Relaxed point defects in LiInBe2Se4 (I-4)

Each is one defect in a periodic cell, named by the atoms that it adds and removes. Nearby atoms may have rearranged, and its site needn't be the most stable one. Unless it was free, the lattice is the bulk crystal's, which may come from another functional.

Na in place of one Be atom (Be11In6Li6NaSe24, charge +1), relaxed in r2SCAN:
48
Lattice="2.7984 -8.3953 -5.37 2.7984 8.3953 -5.37 8.3953 -2.7984 5.37" pbc="T T T"
Li 5.588 0.013 -10.668
In 5.578 -2.869 -8.037
Be 8.384 -0.06 -8.029
In 5.559 2.809 -7.976
Se 7.122 -1.326 -6.68
Se 4.162 -4.475 -6.601
Se 4.195 1.085 -6.594
Be 5.678 -0.139 -5.447
Be 5.54 -5.676 -5.257
Li 2.807 -2.802 -5.315
Be 11.217 -0.023 -5.289
Li 8.414 -2.84 -5.213
Se 7.077 1.229 -4.483
Se 4.098 4.364 -4.543
Se 4.483 -1.422 -4.076
Se 4.389 -7.063 -3.966
Se 6.717 -4.198 -4.023
Se 12.378 -4.131 -3.984
Se 10.116 -1.495 -4.017
Na 5.595 2.83 -2.945
In 8.417 -5.596 -2.656
Be 5.592 -2.779 -2.679
In 8.407 -0.036 -2.706
In 2.82 0.063 -2.712
Be 11.216 -2.831 -2.598
Se 1.292 -1.533 -1.367
Se 7.013 -7.334 -1.295
Se 4.199 -3.869 -1.287
Se 6.946 -1.622 -1.286
Se 9.757 1.735 -1.326
Se 9.872 -9.505 -1.246
Se 9.839 -3.953 -1.228
Se 4.115 1.559 -1.128
Se 7.116 4.055 -1.136
Li 5.695 -5.488 -0.168
Li 11.052 -0.114 -0.164
Be 2.752 -2.671 -0.075
Be 8.381 -2.781 0.014
Li 5.602 -0.009 0.053
Be 8.443 2.859 0.147
Se 9.526 -6.942 1.335
Se 7.213 -4.211 1.269
Se 3.943 -1.372 1.3
Se 9.503 -1.315 1.281
Se 7.274 1.361 1.312
Be 8.365 -5.551 2.668
In 5.629 -2.759 2.747
Be 8.407 0.019 2.735

Na in place of one Be atom (Be11In6Li6NaSe24, charge +3), loosely relaxed in r2SCAN:
48
Lattice="2.7984 -8.3953 -5.37 2.7984 8.3953 -5.37 8.3953 -2.7984 5.37" pbc="T T T"
Be 8.202 0.131 -8.028
In 5.398 2.884 -7.971
In 5.844 -2.853 -7.945
Se 4.423 -4.659 -6.76
Se 7.063 -1.073 -6.57
Se 4.033 1.213 -6.574
Se 10.1 -3.541 -6.037
Li 2.866 -3.047 -5.479
Li 8.26 2.776 -5.483
Be 5.537 0.039 -5.381
Li 2.89 3.045 -5.273
Be 5.447 -5.86 -5.181
Li 8.001 -2.536 -4.932
Se 10.36 -1.748 -4.384
Se 4.448 -1.529 -4.202
Se 6.689 -4.37 -4.123
Se 6.657 1.458 -4.112
Se 4.126 -7.04 -3.959
Se 4.821 4.375 -3.967
Se 12.624 -4.202 -3.905
In 2.667 -0.243 -2.867
Be 5.538 -2.9 -2.827
Be 11.004 2.804 -2.831
In 8.413 -5.633 -2.667
In 8.221 0.128 -2.716
Be 11.37 -2.947 -2.608
Na 5.661 2.763 -1.763
Se 9.986 -9.368 -1.468
Se 7.077 -1.813 -1.52
Se 6.919 -7.274 -1.353
Se 4.175 -3.878 -1.371
Se 1.125 -1.7 -1.432
Se 9.704 1.758 -1.358
Se 9.92 -4.058 -1.297
Se 3.926 0.785 -0.644
Be 2.641 -2.755 -0.269
Be 8.452 -8.385 -0.224
Be 8.487 -2.843 -0.112
Li 6.088 -0.238 0.047
Be 8.588 2.982 0.187
Se 3.648 -1.116 0.98
Se 7.123 -4.201 1.121
Se 9.368 -6.99 1.234
Se 9.616 -1.36 1.16
Se 7.344 1.485 1.218
In 5.749 -2.552 2.52
Be 8.569 0.057 2.524
Li 8.315 -2.778 5.266

Na in place of one Be atom (Be11In6Li6NaSe24, charge +2, atomic moments summing to 0.7 μB), loosely relaxed in r2SCAN:
48
Lattice="2.7984 -8.3953 -5.37 2.7984 8.3953 -5.37 8.3953 -2.7984 5.37" pbc="T T T"
In 5.664 -2.768 -8.088
Be 8.236 0.166 -7.995
In 5.388 2.965 -7.872
Se 4.424 -4.626 -6.719
Se 7.122 -1.198 -6.648
Se 4.108 1.158 -6.564
Li 2.934 -2.933 -5.469
Be 5.637 -0.009 -5.435
Li 8.406 -2.777 -5.263
Be 5.482 -5.739 -5.079
Se 6.901 1.369 -4.313
Se 4.428 4.336 -4.274
Se 4.517 -1.462 -4.151
Se 6.766 -4.242 -4.076
Se 10.122 -1.458 -4.084
Se 12.426 -4.089 -4.026
Se 4.167 -6.927 -3.852
In 2.68 -0.228 -2.842
In 8.422 0.006 -2.756
Be 5.615 -2.81 -2.74
In 8.462 -5.59 -2.65
Be 11.235 -2.778 -2.649
Na 5.267 2.498 -2.392
Se 7.036 -1.694 -1.386
Se 1.113 -1.61 -1.407
Se 9.789 1.696 -1.353
Se 9.885 -9.424 -1.334
Se 6.959 -7.231 -1.314
Se 9.934 -3.978 -1.269
Se 4.176 -3.766 -1.309
Se 7.092 4.112 -1.192
Se 3.895 0.832 -0.575
Li 5.543 -5.492 -0.177
Be 2.628 -2.642 -0.199
Be 8.474 -2.806 -0.078
Li 11.177 -11.094 0.026
Be 8.373 -8.375 -0.005
Li 11.155 0.067 -0.028
Be 8.497 2.916 0.055
Li 6.045 -0.237 0.259
Se 3.681 -0.998 1.02
Se 7.219 -4.232 1.128
Se 9.514 -6.895 1.222
Se 9.585 -1.352 1.245
Se 7.396 1.447 1.325
Be 8.287 -5.617 2.56
Be 8.519 0.021 2.664
In 5.9 -2.911 2.832
